Relaxed structures from a DFT study of interstitial Pt inside the layer in free-standing monolayer 1T-PtS2

They can include metastable forms and reference structures, such as a clean host or a free molecule. Learned potentials proposed many of the starting structures, and made any amorphous part.

A slab (Pt26S50, charge -2, net moment 2 μB), relaxed in r2SCAN+rVV10:
76
Lattice="17.6178 0 0 -8.8089 15.2574 0 0 0 18" pbc="T T F"
S 15.671 1.271 7.543
S 8.936 12.936 7.541
Pt 8.636 15.157 7.553
S 1.799 1.039 7.667
S 12.323 1.045 7.731
S 14.031 4.129 7.717
S 12.307 7.105 7.738
S 7.066 10.148 7.73
S 10.591 10.086 7.716
S 0.018 10.182 7.737
S 3.556 10.183 7.729
S 1.788 13.245 7.729
S 5.366 13.27 7.736
S 5.248 1.008 7.787
S 8.794 1.023 7.761
S 3.497 4.041 7.787
S 7.009 4.046 7.787
S -0.019 4.094 7.781
S 10.531 4.065 7.755
S -1.765 7.133 7.758
S 1.768 7.121 7.756
S 5.282 7.104 7.761
S 8.786 7.087 7.755
S -3.514 10.163 7.757
S -5.273 13.194 7.78
S -1.758 13.228 7.756
Pt 10.588 0.009 8.989
Pt 14.163 0.05 8.969
Pt 1.687 3.019 9.033
Pt 5.242 3.027 9.041
Pt 8.784 3.042 9.019
Pt -1.802 3.125 9.001
Pt 12.317 3.066 8.986
Pt -3.537 6.129 9
Pt -0.002 6.125 9.015
Pt 3.51 6.094 9.012
Pt 7.026 6.087 9.019
Pt 10.553 6.093 9.001
Pt -5.269 9.13 9
Pt 8.814 9.134 8.985
Pt -1.742 9.166 9
Pt 1.785 9.173 8.981
Pt 5.302 9.165 8.989
Pt -7.003 12.134 8.999
Pt -3.505 12.193 9.014
Pt 0.027 12.217 8.981
Pt 3.57 12.233 8.96
Pt 7.125 12.24 8.968
Pt -5.351 15.209 9.032
Pt -1.776 15.25 9.012
S 10.57 2.031 10.245
S 14.085 2.066 10.22
S 12.326 5.096 10.243
S 7.044 8.139 10.245
S 10.577 8.127 10.242
S 0.026 8.172 10.246
S 3.529 8.155 10.24
S -1.719 11.194 10.245
S 1.803 11.213 10.214
S 5.315 11.218 10.214
S 8.832 11.166 10.219
S 0.018 14.237 10.24
S 3.563 14.251 10.214
S 3.446 1.989 10.265
S 7.024 2.014 10.272
S 1.745 5.111 10.27
S 5.256 5.076 10.272
S 8.794 5.077 10.264
S -1.779 5.173 10.283
S -3.495 8.154 10.263
S -5.219 11.13 10.282
S -3.511 14.214 10.269
S 7.013 14.22 10.333
Pt 0.176 0.102 10.446
S -0.124 2.323 10.459
S -6.86 13.988 10.457

A slab (Pt26S50, charge -2), relaxed in HSE06:
76
Lattice="17.6268 0 0 -8.8134 15.2653 0 0 0 18" pbc="T T F"
S 1.945 1.272 7.548
S 8.684 12.948 7.55
Pt -8.651 15.173 7.503
S 15.815 1.045 7.662
S 5.292 1.05 7.738
S 3.576 4.118 7.743
S 7.036 10.11 7.743
S -3.556 10.187 7.735
S -0.013 10.185 7.741
S 10.55 10.159 7.739
S -5.365 13.275 7.738
S -1.787 13.252 7.735
S 8.83 1.025 7.77
S 12.386 1.009 7.788
S 14.133 4.035 7.788
S 0.019 4.089 7.788
S 7.087 4.069 7.774
S 10.612 4.051 7.799
S -1.766 7.119 7.763
S 1.769 7.133 7.769
S 5.313 7.11 7.761
S 8.834 7.094 7.774
S 12.341 7.107 7.77
S 3.521 10.167 7.769
S 1.765 13.235 7.763
S 5.281 13.205 7.788
Pt -3.571 12.239 8.945
Pt 3.454 0.041 8.958
Pt 7.031 0.009 8.974
Pt -1.689 3.009 9.014
Pt 8.837 3.043 9.012
Pt 12.385 3.027 9.024
Pt 1.801 3.123 8.996
Pt 5.3 3.065 8.982
Pt -3.508 6.091 8.998
Pt 0.003 6.122 9.003
Pt 3.537 6.129 8.998
Pt 7.067 6.097 9.001
Pt 10.597 6.091 9.012
Pt 5.275 9.139 8.997
Pt 8.81 9.144 8.982
Pt -1.784 9.174 8.964
Pt 1.745 9.17 8.987
Pt 12.321 9.173 8.974
Pt 7.009 12.145 8.996
Pt -0.024 12.224 8.964
Pt 3.513 12.202 9.003
Pt 10.505 12.255 8.958
Pt 5.363 15.224 9.013
Pt 1.785 15.258 8.998
S 7.051 2.028 10.214
S 10.603 2.014 10.237
S 14.18 1.99 10.229
S 3.533 2.055 10.195
S -1.742 5.1 10.235
S 5.293 5.097 10.222
S 8.83 5.079 10.239
S 12.371 5.077 10.237
S 1.773 5.154 10.249
S 7.046 8.134 10.222
S 10.583 8.146 10.214
S -3.529 8.158 10.203
S -0.026 8.173 10.21
S 3.497 8.158 10.234
S -5.322 11.231 10.179
S -1.801 11.217 10.175
S 1.723 11.201 10.21
S 5.237 11.153 10.249
S 8.8 11.179 10.195
S -0.015 14.243 10.203
S 3.526 14.224 10.235
S -3.573 14.259 10.179
S -6.98 14.208 10.318
S 0.116 2.309 10.435
S 6.871 14.012 10.436
Pt 17.49 0.079 10.497

A slab (Pt26S50, charge -2), relaxed in HSE06:
76
Lattice="17.6268 0 0 -8.8134 15.2653 0 0 0 18" pbc="T T F"
S 5.342 13.261 7.432
S 1.796 1.036 7.462
S 8.784 1.037 7.541
S 12.266 1.102 7.497
S 15.745 1.333 7.467
S 5.29 7.089 7.54
S 7.088 10.072 7.497
S 3.544 10.158 7.481
S 9.028 12.969 7.467
S 1.756 13.255 7.481
S 5.252 1.009 7.561
S 3.5 4.043 7.561
S 7.035 4.061 7.563
S 10.542 4.095 7.586
S 14.065 4.14 7.615
S -1.773 7.135 7.643
S 1.745 7.111 7.57
S 8.818 7.082 7.585
S 12.323 7.115 7.619
S 10.618 10.111 7.615
S -3.521 10.162 7.643
S -0.005 10.174 7.552
S -1.783 13.221 7.57
S -0.051 4.107 7.668
S -5.282 13.168 7.668
Pt 8.627 15.158 7.984
Pt 14.099 0.076 8.649
Pt 7.115 12.172 8.649
Pt 10.568 0.014 8.735
Pt 5.296 9.146 8.734
Pt 3.561 12.233 8.663
Pt 1.707 3.046 8.827
Pt 5.25 3.031 8.792
Pt 8.785 3.048 8.796
Pt 12.313 3.075 8.804
Pt 3.514 6.091 8.778
Pt 7.032 6.084 8.796
Pt 10.563 6.099 8.842
Pt 8.82 9.126 8.804
Pt -1.739 9.173 8.846
Pt 1.783 9.172 8.754
Pt 0.022 12.224 8.754
Pt -5.322 15.221 8.828
Pt -1.781 15.263 8.778
Pt -1.802 3.142 8.917
Pt -3.535 6.139 8.875
Pt 0 6.134 8.864
Pt -5.264 9.135 8.875
Pt -6.993 12.134 8.917
Pt -3.501 12.198 8.864
S 7.208 14.338 9.607
S 1.821 11.228 9.936
S 5.305 11.226 9.891
S 3.561 14.247 9.891
S 3.465 2 10.018
S 7.023 2.019 10.012
S 10.554 2.017 10.005
S 14.054 2.022 10.009
S 1.781 5.104 10.043
S 5.26 5.073 10.011
S 8.783 5.071 10.044
S 7.024 8.132 10.004
S 3.532 8.155 9.981
S 8.778 11.16 10.009
S 0.016 14.247 9.982
S -3.503 14.256 10.043
S 12.326 5.091 10.078
S 10.572 8.13 10.078
S -3.485 8.165 10.113
S 0.053 8.195 10.052
S -1.689 11.213 10.052
S -1.772 5.21 10.158
S -5.187 11.126 10.158
S -0.029 2.443 10.37
S -6.713 14.018 10.37
Pt 0.502 0.29 10.568

A slab (Pt26S50, charge -2), relaxed in HSE06:
76
Lattice="17.6268 0 0 -8.8134 15.2653 0 0 0 18" pbc="T T F"
Pt 8.646 15.168 7.525
S 15.671 1.271 7.563
S 8.936 12.935 7.562
S 1.814 1.048 7.688
S 14.045 4.123 7.742
S 10.593 10.101 7.741
S 3.556 10.186 7.748
S 7.07 10.155 7.75
S 1.786 13.252 7.748
S 5.249 1.008 7.806
S 8.798 1.024 7.782
S 12.329 1.046 7.75
S 3.497 4.041 7.806
S 7.014 4.049 7.811
S -0.017 4.093 7.802
S 10.536 4.068 7.778
S -1.768 7.134 7.775
S 1.768 7.122 7.775
S 5.286 7.107 7.781
S 8.791 7.09 7.778
S 12.312 7.108 7.76
S -3.519 10.168 7.775
S 0.015 10.186 7.752
S -5.278 13.205 7.801
S -1.762 13.236 7.775
S 5.361 13.272 7.754
Pt 10.593 0.008 8.988
Pt 14.163 0.045 8.966
Pt 1.694 3.023 9.035
Pt 5.245 3.028 9.04
Pt 8.79 3.043 9.022
Pt -1.804 3.126 9
Pt 12.324 3.066 8.987
Pt -3.539 6.13 9
Pt -0.003 6.126 9.013
Pt 3.511 6.096 9.012
Pt 7.03 6.091 9.022
Pt 10.559 6.096 9.004
Pt -5.274 9.136 8.999
Pt 8.817 9.14 8.986
Pt -1.745 9.17 8.995
Pt 1.784 9.175 8.978
Pt 5.304 9.17 8.987
Pt -7.009 12.14 8.999
Pt -3.51 12.2 9.013
Pt 0.024 12.223 8.978
Pt 3.57 12.238 8.959
Pt 7.121 12.243 8.965
Pt -5.349 15.221 9.034
Pt -1.779 15.258 9.012
S 3.453 1.994 10.246
S 10.576 2.03 10.225
S 14.092 2.061 10.199
S 1.744 5.111 10.249
S 8.799 5.08 10.247
S 12.333 5.098 10.224
S 7.046 8.144 10.224
S 10.582 8.132 10.224
S -3.497 8.158 10.239
S 0.024 8.175 10.221
S 3.528 8.159 10.218
S -1.722 11.198 10.221
S 1.801 11.216 10.188
S 5.317 11.224 10.193
S 8.831 11.173 10.198
S -3.515 14.22 10.249
S 0.016 14.241 10.218
S 3.566 14.257 10.194
S 7.028 2.014 10.251
S 5.259 5.08 10.251
S -1.779 5.164 10.258
S -5.231 11.143 10.257
S 7 14.218 10.311
S -0.122 2.33 10.437
S -6.857 13.994 10.436
Pt 0.169 0.097 10.475

A slab (Pt26S50), relaxed in r2SCAN+rVV10:
76
Lattice="17.6178 0 0 -8.8089 15.2574 0 0 0 18" pbc="T T F"
S 6.726 13.386 6.912
Pt 8.644 13.162 8.274
S 1.761 13.231 8.431
S 1.744 1.01 8.528
S 5.282 1.023 8.516
S 8.813 1.033 8.501
S 12.364 1.035 8.507
S 3.519 4.066 8.533
S 7.052 4.084 8.544
S 10.576 4.083 8.544
S -1.769 7.121 8.546
S 1.755 7.114 8.537
S 3.535 10.117 8.489
S -3.54 10.172 8.534
S -0.007 10.159 8.494
S -5.324 13.216 8.538
S -1.766 13.227 8.492
S 15.869 1.07 8.558
S -0.011 4.076 8.561
S 14.106 4.082 8.559
S 5.295 7.12 8.558
S 8.805 7.14 8.583
S 12.32 7.125 8.55
S 7.052 10.191 8.627
S 10.542 10.196 8.581
S 5.484 13.274 8.559
Pt 7.048 0.002 9.745
Pt 0.005 12.209 9.718
Pt 3.511 12.17 9.668
Pt 1.774 15.255 9.717
Pt 0.001 0.016 9.797
Pt 3.514 -0.001 9.766
Pt 14.13 0.033 9.777
Pt 1.757 3.048 9.785
Pt 5.285 3.05 9.774
Pt -1.755 3.073 9.825
Pt 8.813 3.052 9.775
Pt 12.338 3.058 9.782
Pt -3.528 6.116 9.798
Pt -0.004 6.11 9.795
Pt 3.52 6.096 9.782
Pt 7.047 6.104 9.812
Pt 10.569 6.111 9.807
Pt 1.755 9.149 9.759
Pt 5.273 9.143 9.813
Pt -5.291 9.171 9.8
Pt -1.767 9.164 9.77
Pt 8.81 9.165 9.849
Pt -3.532 12.211 9.762
Pt 10.536 12.244 9.794
Pt 7.014 12.185 9.935
S 1.791 11.217 10.943
S 3.53 14.201 10.943
S 3.524 2.029 11.016
S 7.049 2.025 11.007
S 10.575 2.009 10.999
S 14.087 2.045 11.044
S 1.762 5.086 11.034
S 5.275 5.076 11.035
S 8.809 5.075 11.047
S 12.333 5.084 11.04
S 3.495 8.123 11.034
S -3.517 8.15 11.032
S 0 8.16 11.023
S -1.739 11.212 10.989
S -7.071 14.244 10.994
S -3.522 14.246 10.996
S 0.017 14.239 10.963
S 0.014 2.048 11.058
S -1.764 5.121 11.064
S 7.031 8.133 11.079
S 10.583 8.143 11.062
S -5.199 11.161 11.088
S 5.191 11.171 11.068
S 8.827 11.215 11.085
S 7.074 14.281 11.074

A slab (Pt26S50), relaxed in HSE06:
76
Lattice="17.6268 0 0 -8.8134 15.2653 0 0 0 18" pbc="T T F"
S 6.701 13.396 6.933
Pt 8.649 13.16 8.27
S 1.764 13.237 8.449
S 1.747 1.011 8.542
S 5.287 1.021 8.532
S 8.82 1.032 8.521
S 12.373 1.035 8.534
S 3.538 10.12 8.507
S -0.005 10.161 8.51
S -1.762 13.232 8.506
S 15.871 1.069 8.578
S -0.013 4.076 8.58
S 3.521 4.067 8.551
S 7.058 4.084 8.564
S 10.584 4.081 8.569
S 14.114 4.08 8.585
S -1.769 7.12 8.567
S 1.756 7.115 8.556
S 5.299 7.122 8.578
S 8.812 7.138 8.605
S 12.329 7.121 8.573
S -3.54 10.172 8.553
S 10.551 10.19 8.601
S -5.32 13.219 8.553
S 5.493 13.281 8.589
S 7.057 10.193 8.651
Pt 7.052 -0.001 9.741
Pt 0.006 12.214 9.712
Pt 3.515 12.176 9.664
Pt 1.776 15.261 9.718
Pt 0 0.016 9.787
Pt 14.139 0.032 9.784
Pt 1.759 3.047 9.78
Pt 5.288 3.049 9.77
Pt -1.756 3.072 9.827
Pt 8.818 3.051 9.776
Pt 12.345 3.058 9.788
Pt -3.527 6.116 9.802
Pt -0.002 6.11 9.794
Pt 3.523 6.096 9.78
Pt 7.052 6.105 9.812
Pt 10.577 6.11 9.811
Pt 5.277 9.145 9.814
Pt -5.289 9.17 9.8
Pt -1.765 9.166 9.768
Pt 1.758 9.151 9.755
Pt 8.817 9.166 9.85
Pt -3.53 12.214 9.757
Pt 10.548 12.244 9.789
Pt -5.296 15.262 9.758
Pt 7.024 12.187 9.934
S 1.8 11.224 10.915
S 0.016 14.242 10.939
S 3.53 14.205 10.926
S 0.017 2.041 11.033
S 3.527 2.028 10.989
S 7.051 2.022 10.984
S 10.58 2.007 10.982
S 14.097 2.042 11.029
S -1.76 5.12 11.046
S 1.765 5.085 11.01
S 5.277 5.075 11.012
S 8.813 5.074 11.028
S 12.341 5.085 11.026
S 3.497 8.125 11.011
S 10.591 8.144 11.043
S -3.515 8.153 11.013
S 0.003 8.162 11
S -1.736 11.215 10.965
S 5.191 11.175 11.05
S -7.075 14.251 10.962
S -3.523 14.251 10.969
S 7.034 8.134 11.059
S -5.194 11.163 11.067
S 8.837 11.217 11.06
S 7.083 14.286 11.053

A slab (Pt26S50, charge +1, net moment 1 μB), relaxed in HSE06:
76
Lattice="17.6268 0 0 -8.8134 15.2653 0 0 0 18" pbc="T T F"
S 15.703 1.367 7.557
S 9.037 12.913 7.556
S 1.719 0.993 7.681
S 10.525 4.054 7.734
S 14.04 4.153 7.723
S 8.773 7.089 7.734
S 12.322 7.114 7.741
S 10.617 10.082 7.723
S 5.385 13.286 7.746
Pt 8.559 15.116 7.721
S 5.194 0.964 7.811
S 8.794 0.988 7.78
S 12.368 1.023 7.755
S 3.433 4.018 7.81
S 6.973 4.026 7.781
S -0.038 4.134 7.797
S 1.755 7.144 7.8
S 5.253 7.123 7.779
S -1.754 7.16 7.808
S -3.49 10.167 7.809
S 0.029 10.194 7.806
S 3.556 10.207 7.773
S 7.07 10.2 7.755
S -5.253 13.166 7.798
S -1.75 13.213 7.801
S 1.803 13.241 7.773
Pt 10.603 0.015 8.988
Pt 14.187 0.082 8.957
Pt 1.649 3.02 9.04
Pt 5.217 3.012 9.023
Pt 8.773 3.036 8.983
Pt 12.306 3.079 8.956
Pt -1.844 3.194 9
Pt -3.549 6.148 9
Pt -0.005 6.148 9.043
Pt 3.5 6.091 9.01
Pt 7.016 6.08 8.983
Pt 10.546 6.089 8.957
Pt -5.263 9.117 9
Pt 8.819 9.118 8.956
Pt -1.731 9.177 9.043
Pt 1.799 9.186 9.016
Pt 5.314 9.175 8.988
Pt -6.968 12.071 9
Pt -3.492 12.187 9.044
Pt 0.041 12.23 9.016
Pt 7.165 12.246 8.957
Pt 3.597 12.254 8.975
Pt -5.374 15.184 9.042
Pt -1.789 15.251 9.011
S 7.01 2.025 10.226
S 10.563 2.053 10.198
S 14.067 2.1 10.201
S 1.745 5.066 10.242
S 5.258 5.059 10.225
S 8.785 5.072 10.194
S 12.304 5.099 10.192
S 3.561 8.144 10.219
S 7.059 8.122 10.198
S 10.568 8.106 10.191
S 8.852 11.133 10.201
S 1.842 11.24 10.218
S 5.382 11.249 10.188
S -3.554 14.243 10.244
S 0.019 14.278 10.219
S 3.619 14.302 10.188
Pt 0.257 0.146 10.281
S 3.428 1.981 10.252
S -1.802 5.183 10.276
S -3.508 8.151 10.259
S 0.041 8.177 10.265
S -5.225 11.112 10.277
S -1.711 11.212 10.266
S 7.094 14.273 10.317
S -0.22 2.35 10.441
S -6.887 13.896 10.444

A slab (Pt26S50), relaxed in HSE06:
76
Lattice="17.6268 0 0 -8.8134 15.2653 0 0 0 18" pbc="T T F"
S 15.701 1.361 7.544
S 9.03 12.914 7.543
Pt 8.546 15.109 7.613
S 1.703 0.985 7.672
S 10.524 4.055 7.748
S 14.039 4.149 7.727
S 8.774 7.087 7.748
S 12.316 7.111 7.744
S 10.613 10.083 7.727
S 5.396 13.292 7.747
S 5.195 0.969 7.814
S 8.794 0.997 7.782
S 12.366 1.027 7.757
S 3.438 4.016 7.813
S 6.975 4.027 7.796
S -0.037 4.122 7.799
S 1.758 7.138 7.793
S 5.261 7.118 7.782
S -1.757 7.154 7.799
S -3.497 10.166 7.799
S 0.029 10.193 7.788
S 3.562 10.205 7.764
S 7.073 10.196 7.757
S -5.263 13.172 7.8
S -1.753 13.219 7.792
S 1.806 13.248 7.764
Pt 10.606 0.014 8.987
Pt 14.205 0.083 8.956
Pt 1.64 3.006 9.041
Pt 5.212 3.009 9.033
Pt 8.773 3.035 8.996
Pt 12.312 3.075 8.964
Pt -1.835 3.179 8.999
Pt -3.547 6.145 8.998
Pt -0.005 6.141 9.034
Pt 3.499 6.088 9.01
Pt 7.016 6.08 8.996
Pt 10.547 6.089 8.969
Pt -5.265 9.12 8.998
Pt 8.819 9.124 8.964
Pt -1.732 9.177 9.027
Pt 1.799 9.186 9.001
Pt 5.315 9.178 8.988
Pt -6.977 12.086 9
Pt -3.497 12.19 9.034
Pt 0.041 12.23 9.001
Pt 3.602 12.257 8.965
Pt 7.174 12.261 8.956
Pt -5.392 15.183 9.043
Pt -1.792 15.252 9.01
S 7.009 2.018 10.233
S 10.568 2.046 10.205
S 14.077 2.094 10.198
S 1.742 5.07 10.241
S 5.252 5.061 10.233
S 8.786 5.072 10.209
S 12.311 5.1 10.198
S 3.554 8.148 10.216
S 7.056 8.128 10.205
S 10.572 8.111 10.198
S 0.041 8.179 10.249
S 8.851 11.143 10.199
S -1.71 11.211 10.249
S 1.84 11.239 10.201
S 5.377 11.251 10.185
S -3.552 14.238 10.241
S 0.02 14.269 10.215
S 3.618 14.297 10.185
S 3.418 1.974 10.25
S -1.799 5.183 10.271
S -3.502 8.155 10.253
S -5.224 11.116 10.271
S 7.11 14.282 10.326
Pt 0.269 0.154 10.386
S -0.214 2.349 10.454
S -6.886 13.902 10.457

A slab (Pt26S50, charge -1, net moment 1 μB), relaxed in HSE06:
76
Lattice="17.6268 0 0 -8.8134 15.2653 0 0 0 18" pbc="T T F"
S 1.795 1.037 7.477
S 12.288 1.092 7.542
S 15.751 1.354 7.518
S 7.09 10.097 7.543
S 3.547 10.166 7.522
S 9.048 12.964 7.52
S 1.764 13.254 7.522
S 5.35 13.265 7.474
S 5.238 0.996 7.591
S 8.787 1.028 7.569
S 3.482 4.038 7.591
S 7.018 4.052 7.589
S 10.543 4.089 7.603
S 14.068 4.139 7.642
S 1.744 7.118 7.603
S 5.284 7.096 7.569
S 8.813 7.086 7.603
S 12.327 7.117 7.639
S 10.619 10.113 7.643
S 0.001 10.177 7.592
S -1.777 13.217 7.603
S -0.054 4.119 7.69
S -1.769 7.142 7.671
S -3.513 10.163 7.671
S -5.273 13.158 7.691
Pt 8.617 15.152 7.98
Pt 14.102 0.089 8.693
Pt 3.567 12.236 8.706
Pt 7.128 12.168 8.694
Pt 10.573 0.014 8.77
Pt 5.243 3.027 8.816
Pt 8.782 3.047 8.815
Pt 12.307 3.081 8.829
Pt 3.512 6.092 8.806
Pt 7.03 6.082 8.815
Pt 5.299 9.149 8.77
Pt 8.822 9.118 8.83
Pt 1.788 9.176 8.792
Pt 0.027 12.226 8.792
Pt -1.782 15.261 8.806
Pt 1.698 3.049 8.856
Pt -1.815 3.171 8.948
Pt -3.537 6.144 8.897
Pt 0.001 6.143 8.894
Pt 10.56 6.097 8.855
Pt -5.261 9.13 8.897
Pt -1.734 9.175 8.879
Pt -6.974 12.107 8.949
Pt -3.493 12.194 8.895
Pt -5.324 15.212 8.857
S 7.206 14.338 9.652
S 5.315 11.228 9.933
S 3.568 14.255 9.933
S 3.467 2.002 10.041
S 7.02 2.022 10.033
S 10.55 2.026 10.03
S 14.046 2.04 10.049
S 5.261 5.069 10.033
S 7.029 8.123 10.03
S 3.54 8.152 10.011
S 1.829 11.233 9.975
S 0.016 14.255 10.011
S 1.78 5.101 10.071
S 8.782 5.07 10.059
S 12.319 5.096 10.096
S 10.573 8.12 10.096
S -3.488 8.163 10.136
S 0.055 8.196 10.086
S 8.79 11.143 10.05
S -1.687 11.215 10.087
S -3.506 14.257 10.071
S -1.776 5.212 10.182
S -5.187 11.121 10.183
S -0.062 2.454 10.382
S -6.72 13.985 10.383
Pt 0.483 0.279 10.526

A slab (Pt26S50, charge -1, net moment 1 μB), relaxed in HSE06:
76
Lattice="17.6268 0 0 -8.8134 15.2653 0 0 0 18" pbc="T T F"
S 15.685 1.317 7.55
S 8.983 12.924 7.55
Pt 8.602 15.142 7.551
S 1.766 1.02 7.682
S 14.044 4.134 7.737
S 10.602 10.095 7.737
S 5.218 0.986 7.814
S 8.796 1.009 7.785
S 12.351 1.036 7.755
S 3.464 4.026 7.813
S 6.993 4.037 7.806
S -0.027 4.106 7.8
S 10.53 4.06 7.765
S -1.762 7.144 7.788
S 1.763 7.129 7.786
S 5.272 7.113 7.785
S 8.781 7.088 7.765
S 12.314 7.109 7.753
S -3.508 10.167 7.788
S 0.022 10.19 7.772
S 3.56 10.197 7.759
S 7.073 10.178 7.755
S -5.271 13.189 7.801
S -1.758 13.228 7.787
S 1.798 13.25 7.759
S 5.382 13.284 7.753
Pt 10.602 0.011 8.99
Pt 14.191 0.063 8.964
Pt 1.665 3.009 9.039
Pt 5.226 3.017 9.039
Pt 8.781 3.039 9.011
Pt 12.319 3.07 8.976
Pt -1.821 3.155 8.999
Pt -3.543 6.138 9
Pt -0.004 6.133 9.024
Pt 3.504 6.09 9.014
Pt 7.022 6.085 9.011
Pt 10.552 6.092 8.988
Pt -5.27 9.128 9
Pt 8.818 9.133 8.976
Pt -1.738 9.173 9.012
Pt 1.792 9.181 8.991
Pt 5.311 9.176 8.99
Pt -6.992 12.11 8.999
Pt -3.505 12.196 9.025
Pt 0.033 12.227 8.991
Pt 3.589 12.249 8.965
Pt 7.15 12.258 8.964
Pt -5.376 15.203 9.04
Pt -1.788 15.255 9.014
S 7.017 2.016 10.244
S 10.573 2.039 10.216
S 14.085 2.078 10.2
S 1.741 5.089 10.248
S 5.255 5.069 10.244
S 8.792 5.076 10.229
S 12.322 5.099 10.212
S 7.052 8.137 10.216
S 10.577 8.122 10.212
S -3.5 8.156 10.246
S 0.032 8.177 10.236
S 3.542 8.153 10.219
S -1.716 11.205 10.236
S 1.821 11.228 10.197
S 5.351 11.24 10.191
S 8.842 11.159 10.201
S -3.536 14.228 10.249
S 0.019 14.256 10.219
S 3.596 14.279 10.191
S 3.433 1.982 10.251
S -1.789 5.17 10.263
S -5.23 11.131 10.263
S 7.052 14.248 10.321
Pt 0.216 0.125 10.443
S -0.171 2.341 10.45
S -6.872 13.946 10.45

A slab (Pt26S50, charge -2, net moment 2 μB), relaxed in HSE06:
76
Lattice="17.6268 0 0 -8.8134 15.2653 0 0 0 18" pbc="T T F"
Pt 8.632 15.161 7.542
S 15.667 1.276 7.564
S 8.938 12.93 7.563
S 1.805 1.042 7.697
S 14.039 4.129 7.739
S 10.595 10.093 7.739
S 3.556 10.186 7.748
S 1.786 13.252 7.748
S 5.251 1.008 7.807
S 8.798 1.024 7.781
S 12.327 1.046 7.751
S 3.498 4.043 7.807
S 7.013 4.049 7.811
S -0.019 4.096 7.802
S 10.534 4.068 7.777
S -1.768 7.135 7.776
S 1.768 7.123 7.774
S 5.286 7.107 7.781
S 8.79 7.089 7.777
S 12.311 7.107 7.758
S -3.518 10.166 7.776
S 0.016 10.186 7.753
S 7.069 10.153 7.751
S -5.276 13.2 7.802
S -1.76 13.235 7.774
S 5.362 13.273 7.755
Pt 10.592 0.008 8.988
Pt 14.161 0.05 8.964
Pt 1.691 3.027 9.037
Pt 5.244 3.028 9.041
Pt 8.789 3.043 9.021
Pt -1.806 3.129 8.999
Pt 12.322 3.067 8.986
Pt -3.54 6.132 8.999
Pt -0.003 6.128 9.013
Pt 3.511 6.097 9.012
Pt 7.03 6.09 9.021
Pt 10.558 6.096 9.003
Pt -5.273 9.134 8.999
Pt 8.817 9.138 8.986
Pt -1.744 9.17 8.996
Pt 1.784 9.176 8.978
Pt 5.303 9.169 8.988
Pt -7.007 12.137 9
Pt -3.508 12.198 9.013
Pt 0.025 12.223 8.978
Pt 3.57 12.238 8.959
Pt 7.124 12.239 8.964
Pt -5.347 15.216 9.036
Pt -1.778 15.257 9.012
S 3.452 1.993 10.245
S 10.575 2.031 10.225
S 14.09 2.066 10.197
S 1.745 5.113 10.249
S 8.799 5.08 10.247
S 12.332 5.099 10.223
S 7.046 8.143 10.225
S 10.582 8.13 10.223
S -3.496 8.158 10.241
S 0.024 8.177 10.222
S 3.528 8.158 10.218
S -1.72 11.198 10.222
S 1.801 11.217 10.189
S 5.316 11.223 10.193
S 8.834 11.17 10.197
S -3.513 14.219 10.248
S 0.016 14.241 10.218
S 3.564 14.257 10.193
S 7.028 2.014 10.252
S 5.258 5.08 10.252
S -1.781 5.172 10.26
S -5.225 11.137 10.26
S 7.01 14.224 10.303
S -0.125 2.335 10.436
S -6.853 13.99 10.436
Pt 0.184 0.106 10.458

A slab (Pt26S50, charge +2, net moment 2 μB), relaxed in rev-vdW-DF2:
76
Lattice="17.756 0 0 -8.878 15.3771 0 0 0 18" pbc="T T F"
S 15.817 1.33 7.514
S 9.062 13.029 7.512
S 1.786 1.031 7.635
S 12.453 1.024 7.727
S 10.615 4.086 7.721
S 14.167 4.157 7.71
S 8.846 7.15 7.721
S 12.422 7.171 7.731
S 10.684 10.189 7.71
S 3.572 10.275 7.747
S 7.114 10.273 7.729
S 1.806 13.333 7.747
S 5.405 13.372 7.707
Pt 8.694 15.267 7.679
S 5.238 0.978 7.801
S 8.857 0.997 7.76
S 3.467 4.049 7.799
S -0.022 4.14 7.77
S 7.034 4.061 7.763
S -1.762 7.2 7.783
S 1.766 7.188 7.78
S 5.293 7.173 7.761
S -3.523 10.252 7.784
S 0.024 10.265 7.781
S -5.304 13.289 7.772
S -1.771 13.312 7.78
Pt 14.288 0.063 8.945
Pt 7.199 12.343 8.946
Pt 10.675 0.012 8.984
Pt 5.267 3.041 9.03
Pt 8.845 3.06 8.985
Pt 12.407 3.089 8.955
Pt -1.825 3.16 8.999
Pt 3.53 6.139 9.015
Pt 7.073 6.13 8.985
Pt 10.63 6.137 8.965
Pt -3.566 6.176 8.999
Pt -0.001 6.177 9.042
Pt -5.312 9.2 8.998
Pt -1.752 9.24 9.032
Pt 1.805 9.248 9.014
Pt 5.348 9.24 8.985
Pt 8.879 9.2 8.956
Pt -7.052 12.215 8.999
Pt -3.53 12.287 9.043
Pt 0.033 12.317 9.013
Pt 3.612 12.337 8.969
Pt -1.798 15.365 9.015
Pt 1.68 3.036 9.052
Pt -5.411 15.315 9.055
S 10.648 2.065 10.219
S 14.182 2.089 10.226
S 8.854 5.112 10.218
S 12.401 5.125 10.214
S 3.585 8.205 10.239
S 7.113 8.189 10.219
S 10.64 8.177 10.214
S 8.9 11.238 10.227
S 1.844 11.316 10.236
S 5.412 11.33 10.199
S 0.02 14.38 10.239
S 3.639 14.4 10.199
Pt 0.191 0.105 10.317
S 3.472 2.006 10.293
S 7.072 2.044 10.252
S 1.764 5.105 10.27
S 5.306 5.103 10.252
S -1.806 5.186 10.286
S -3.544 8.205 10.266
S 0.031 8.227 10.277
S -5.289 11.218 10.287
S -1.737 11.29 10.278
S -3.575 14.352 10.272
S 7.093 14.349 10.363
S -0.181 2.344 10.481
S -6.935 14.041 10.488
